Relaxed surfaces of NiZnAl4 (I4/mcm)

Miller indices refer to the conventional cell with roughly a = 6.2 Å, c = 9.7 Å. A slab's termination, or an adsorbate's site, needn't be the most stable one. Unless it was free, the lattice is the bulk crystal's, which may come from another functional.

A (110) slab (16 Al, 4 Ni and 4 Zn atoms), relaxed in RPBE with the first 12 atoms held:
24
Lattice="6.6287 0 0 -0.8789 6.5702 0 0 0 21.3427" pbc="T T F"
Al 5.348 4.021 6.064
Al 3.277 5.834 6.064
Zn 0.045 0.051 6.348
Zn 2.83 3.234 6.348
Ni 4.752 1.643 6.667
Ni 0.998 4.928 6.667
Al 2.458 0.75 7.284
Al 0.417 2.536 7.284
Al 5.022 0.324 8.737
Al 4.482 2.961 8.737
Al 2.341 4.835 8.737
Al -0.345 5.02 8.737
Al 2.519 0.696 10.122
Al 0.356 2.589 10.122
Ni 4.752 1.643 10.888
Zn 2.885 3.297 10.887
Ni 0.998 4.928 10.888
Zn 5.74 6.559 10.887
Al 5.385 3.989 11.824
Al 3.24 5.866 11.824
Al 6.117 1.527 13.079
Al 3.387 1.758 13.079
Al 1.294 3.59 13.079
Al 0.702 6.265 13.079

A (110) slab with H added as an adsorbate (16 Al, 1 H, 4 Ni and 4 Zn atoms), relaxed in RPBE with the first 12 atoms held:
25
Lattice="6.6287 0 0 -0.8789 6.5702 0 0 0 21.3427" pbc="T T F"
Al 5.348 4.021 6.064
Al 3.277 5.834 6.064
Zn 0.045 0.051 6.348
Zn 2.83 3.234 6.348
Ni 4.752 1.643 6.667
Ni 0.998 4.928 6.667
Al 2.458 0.75 7.284
Al 0.417 2.536 7.284
Al 5.022 0.324 8.737
Al 4.482 2.961 8.737
Al 2.341 4.835 8.737
Al -0.345 5.02 8.737
Al 2.496 0.697 10.076
Al 0.379 2.586 10.076
Zn 0.007 0.001 10.942
Ni 4.752 1.642 10.913
Zn 2.868 3.284 10.941
Ni 0.997 4.926 10.873
Al 5.399 3.984 11.767
Al 3.225 5.87 11.767
Al 6.138 1.577 13.069
Al 3.369 1.71 13.069
Al 1.275 3.618 13.126
Al 0.724 6.239 13.127
H 4.754 1.652 14.214

A (110) slab with H added as an adsorbate (16 Al, 1 H, 4 Ni and 4 Zn atoms), relaxed in RPBE with the first 12 atoms held:
25
Lattice="6.6287 0 0 -0.8789 6.5702 0 0 0 21.3427" pbc="T T F"
Al 6.116 1.528 5.736
Al 3.388 1.757 5.736
Al 1.292 3.591 5.736
Al 0.704 6.264 5.736
Al 5.389 3.985 7.028
Al 3.235 5.87 7.028
Zn 0 0 7.923
Ni 4.752 1.643 7.923
Zn 2.875 3.285 7.923
Ni 0.998 4.928 7.923
Al 2.508 0.706 8.737
Al 0.367 2.579 8.737
Al 5.045 0.323 10.116
Al 4.459 2.942 10.119
Al 2.344 4.814 10.085
Al -0.347 5.033 10.08
Al 2.467 0.701 11.548
Al 0.432 2.514 11.454
Ni 0.982 4.888 12.165
Ni 4.768 1.635 12.266
Zn 2.787 3.204 12.44
Zn 0.058 0.015 12.49
Al 5.381 3.958 12.812
Al 3.273 5.775 12.778
H 4.997 2.31 13.689

A (110) slab with N added as an adsorbate (16 Al, 1 N, 4 Ni and 4 Zn atoms), relaxed in RPBE with the first 12 atoms held:
25
Lattice="6.6287 0 0 -0.8789 6.5702 0 0 0 21.3427" pbc="T T F"
Al 5.348 4.021 6.064
Al 3.277 5.834 6.064
Zn 0.045 0.051 6.348
Zn 2.83 3.234 6.348
Ni 4.752 1.643 6.667
Ni 0.998 4.928 6.667
Al 2.458 0.75 7.284
Al 0.417 2.536 7.284
Al 5.022 0.324 8.737
Al 4.482 2.961 8.737
Al 2.341 4.835 8.737
Al -0.345 5.02 8.737
Al 0.371 2.576 10.099
Al 2.543 0.675 10.194
Zn 2.947 3.331 10.844
Zn 5.714 6.492 10.844
Ni 4.792 1.641 10.913
Ni 1.005 4.889 10.913
Al 3.269 5.841 11.962
Al 5.451 3.932 12.089
Al 3.326 1.744 12.953
Al 0.708 6.327 12.953
Al 6.082 1.369 13.128
Al 1.445 3.646 13.128
N -0.277 3.143 13.56

A (110) slab with N added as an adsorbate (16 Al, 1 N, 4 Ni and 4 Zn atoms), relaxed in RPBE with the first 12 atoms held:
25
Lattice="6.6287 0 0 -0.8789 6.5702 0 0 0 21.3427" pbc="T T F"
Al 5.348 4.021 6.064
Al 3.277 5.834 6.064
Zn 0.045 0.051 6.348
Zn 2.83 3.234 6.348
Ni 4.752 1.643 6.667
Ni 0.998 4.928 6.667
Al 2.458 0.75 7.284
Al 0.417 2.536 7.284
Al 5.022 0.324 8.737
Al 4.482 2.961 8.737
Al 2.341 4.835 8.737
Al -0.345 5.02 8.737
Al 2.49 0.668 10.113
Al 0.358 2.577 10.08
Zn 2.861 3.249 10.772
Ni 4.791 1.608 10.91
Ni 0.946 4.894 10.876
Zn 5.747 6.511 10.941
Al 3.222 5.773 11.703
Al 5.371 3.973 11.945
Al 0.045 1.634 13.016
Al 3.317 1.729 12.994
N 5.023 2.456 13.042
Al 1.594 3.772 13.075
Al 0.839 6.178 13.163
